Relaxed structures: P-3m1 ThCu2P2(0001) on R-3m Bi2Te3(0001)

4 cells of ThCu2P2(0001) on 3 of Bi2Te3(0001), with [2-1-10] along [10-10]; the film is strained by −4.8% and −4.8% in the plane and +3.8% along its normal. The learned potential PET-MAD placed the film on the substrate, for up to three pairs of terminations. DFT then relaxed up to 6 Å on each side of the interface, with the rest of the substrate held and the rest of the film rigid, and the same atoms of each slab alone.

The interface (18 Bi, 32 Cu, 32 P, 27 Te and 16 Th atoms), relaxed in r2SCAN+rVV10:
125
Lattice="0 7.6092 0 -6.5898 -3.8046 0 0 0 69.12" pbc="T T F"
Te -6.583 -3.8 6.635
Te -4.386 0.005 6.635
Te -2.189 3.81 6.635
Bi -4.386 -2.531 8.342
Bi -6.583 1.273 8.342
Bi -2.19 1.273 8.342
Te -6.586 -1.264 10.406
Te -2.193 -1.264 10.406
Te -4.39 2.54 10.406
Bi -4.393 0 12.442
Bi 0 0 12.442
Bi -2.197 3.805 12.442
Te -4.393 -2.536 14.161
Te -2.197 1.268 14.161
Te 0 5.073 14.161
Te -2.197 -1.268 17.174
Te -4.393 2.536 17.174
Te 0 2.536 17.174
Bi -4.393 0 18.893
Bi 0 0 18.893
Bi -2.197 3.805 18.893
Te -4.393 -2.536 20.931
Te -2.197 1.268 20.931
Te 0 5.073 20.931
Bi -2.197 -1.268 22.969
Bi -4.393 2.536 22.969
Bi 0 2.536 22.969
Te -4.393 0 24.689
Te 0 0 24.689
Te -2.197 3.805 24.689
Te -4.393 -2.536 27.701
Te -2.197 1.268 27.701
Te 0 5.073 27.701
Bi -2.197 -1.268 29.42
Bi -4.393 2.536 29.42
Bi 0 2.536 29.42
Te -6.546 -3.752 31.473
Te -4.373 -0.061 31.475
Te -2.263 3.819 31.475
Bi -4.39 -2.535 33.491
Bi -2.196 1.268 33.52
Bi -0.001 5.075 33.453
Te -4.436 2.403 35.237
Te -0.101 2.647 35.24
Te -2.06 6.378 35.243
Cu -1.128 -0.621 37.772
Cu -4.39 1.352 37.769
Cu -1.051 3.189 37.768
Cu -4.386 -2.497 37.935
P -3.322 -0.569 38.319
P -6.584 1.305 38.292
P 0 1.263 38.322
P -3.248 3.226 38.317
Th -5.503 -0.594 40.146
Th -2.19 1.308 40.131
Th -5.474 3.191 40.146
Th -2.179 5.128 40.147
P -4.385 -2.497 41.982
P -1.084 -0.588 41.987
P -4.383 1.299 41.988
P -1.099 3.213 41.988
Cu -6.581 -2.489 42.628
Cu -3.281 -0.599 42.629
Cu -6.583 1.308 42.632
Cu -3.294 3.207 42.629
Cu -4.382 -2.497 44.355
Cu -1.087 -0.595 44.355
Cu -4.382 1.307 44.355
Cu -1.087 3.21 44.355
P -6.578 -2.497 45.009
P -3.283 -0.594 45.009
P -6.578 1.308 45.009
P -3.283 3.21 45.009
Th -5.477 -0.595 46.861
Th -2.182 1.307 46.861
Th -5.477 3.21 46.861
Th -2.182 5.112 46.861
P -4.38 -2.499 48.717
P -1.085 -0.597 48.717
P -4.38 1.306 48.717
P -1.085 3.208 48.717
Cu -6.575 -2.499 49.367
Cu -3.28 -0.597 49.367
Cu -6.575 1.305 49.367
Cu -3.28 3.208 49.367
Cu -4.382 -2.497 51.078
Cu -1.087 -0.595 51.078
Cu -4.382 1.307 51.078
Cu -1.087 3.21 51.078
P -6.578 -2.497 51.732
P -3.283 -0.594 51.732
P -6.578 1.308 51.732
P -3.283 3.21 51.732
Th -5.477 -0.595 53.584
Th -2.182 1.307 53.584
Th -5.477 3.21 53.584
Th -2.182 5.112 53.584
P -4.38 -2.499 55.44
P -1.085 -0.597 55.44
P -4.38 1.306 55.44
P -1.085 3.208 55.44
Cu -6.575 -2.499 56.09
Cu -3.28 -0.597 56.09
Cu -6.575 1.305 56.09
Cu -3.28 3.208 56.09
Cu -4.382 -2.497 57.8
Cu -1.087 -0.595 57.8
Cu -4.382 1.307 57.8
Cu -1.087 3.21 57.8
P -6.579 -2.497 58.467
P -3.284 -0.595 58.467
P -6.579 1.308 58.467
P -3.284 3.21 58.467
Th -5.481 -0.596 60.29
Th -2.186 1.306 60.29
Th -5.481 3.208 60.29
Th -2.186 5.11 60.29
P -4.383 -2.5 62.21
P -1.089 -0.598 62.21
P -4.383 1.304 62.21
P -1.089 3.207 62.21
Cu -6.58 -2.501 62.484
Cu -3.285 -0.598 62.484
Cu -6.58 1.304 62.484
Cu -3.285 3.206 62.484

The strained slab of P-3m1 ThCu2P2(0001) alone (32 Cu, 32 P and 16 Th atoms), relaxed in r2SCAN+rVV10:
80
Lattice="0 7.6092 0 -6.5898 -3.8046 0 0 0 38.4" pbc="T T F"
Cu -4.368 -2.481 6.925
Cu -1.073 -0.578 6.926
Cu -4.368 1.324 6.926
Cu -1.073 3.226 6.926
P -6.565 -2.482 7.261
P -3.27 -0.58 7.26
P -6.565 1.323 7.261
P -3.27 3.225 7.26
Th -5.466 -0.579 9.133
Th -2.171 1.324 9.133
Th -5.466 3.226 9.133
Th -2.171 5.128 9.133
P -4.368 -2.481 10.965
P -1.073 -0.579 10.965
P -4.368 1.324 10.965
P -1.073 3.226 10.965
Cu -6.564 -2.481 11.61
Cu -3.269 -0.578 11.611
Cu -6.564 1.324 11.611
Cu -3.269 3.226 11.611
Cu -4.371 -2.488 13.336
Cu -1.076 -0.586 13.336
Cu -4.371 1.317 13.336
Cu -1.076 3.219 13.336
P -6.566 -2.487 13.989
P -3.271 -0.585 13.989
P -6.566 1.317 13.989
P -3.271 3.219 13.989
Th -5.466 -0.586 15.842
Th -2.171 1.316 15.842
Th -5.466 3.219 15.842
Th -2.171 5.121 15.842
P -4.368 -2.49 17.698
P -1.073 -0.587 17.698
P -4.368 1.315 17.698
P -1.073 3.217 17.698
Cu -6.564 -2.49 18.347
Cu -3.269 -0.588 18.347
Cu -6.564 1.315 18.347
Cu -3.269 3.217 18.347
Cu -4.371 -2.488 20.058
Cu -1.076 -0.586 20.058
Cu -4.371 1.317 20.058
Cu -1.076 3.219 20.058
P -6.566 -2.487 20.712
P -3.271 -0.585 20.712
P -6.566 1.317 20.712
P -3.271 3.219 20.712
Th -5.466 -0.586 22.564
Th -2.171 1.316 22.564
Th -5.466 3.219 22.564
Th -2.171 5.121 22.564
P -4.368 -2.49 24.42
P -1.073 -0.587 24.42
P -4.368 1.315 24.42
P -1.073 3.217 24.42
Cu -6.564 -2.49 25.07
Cu -3.269 -0.588 25.07
Cu -6.564 1.315 25.07
Cu -3.269 3.217 25.07
Cu -4.371 -2.488 26.781
Cu -1.076 -0.586 26.781
Cu -4.371 1.317 26.781
Cu -1.076 3.219 26.781
P -6.567 -2.488 27.447
P -3.272 -0.586 27.447
P -6.567 1.317 27.447
P -3.272 3.219 27.447
Th -5.469 -0.587 29.271
Th -2.174 1.315 29.271
Th -5.469 3.217 29.271
Th -2.174 5.12 29.271
P -4.372 -2.491 31.19
P -1.077 -0.589 31.19
P -4.372 1.313 31.19
P -1.077 3.216 31.19
Cu -6.569 -2.491 31.464
Cu -3.274 -0.589 31.464
Cu -6.569 1.313 31.464
Cu -3.274 3.216 31.464
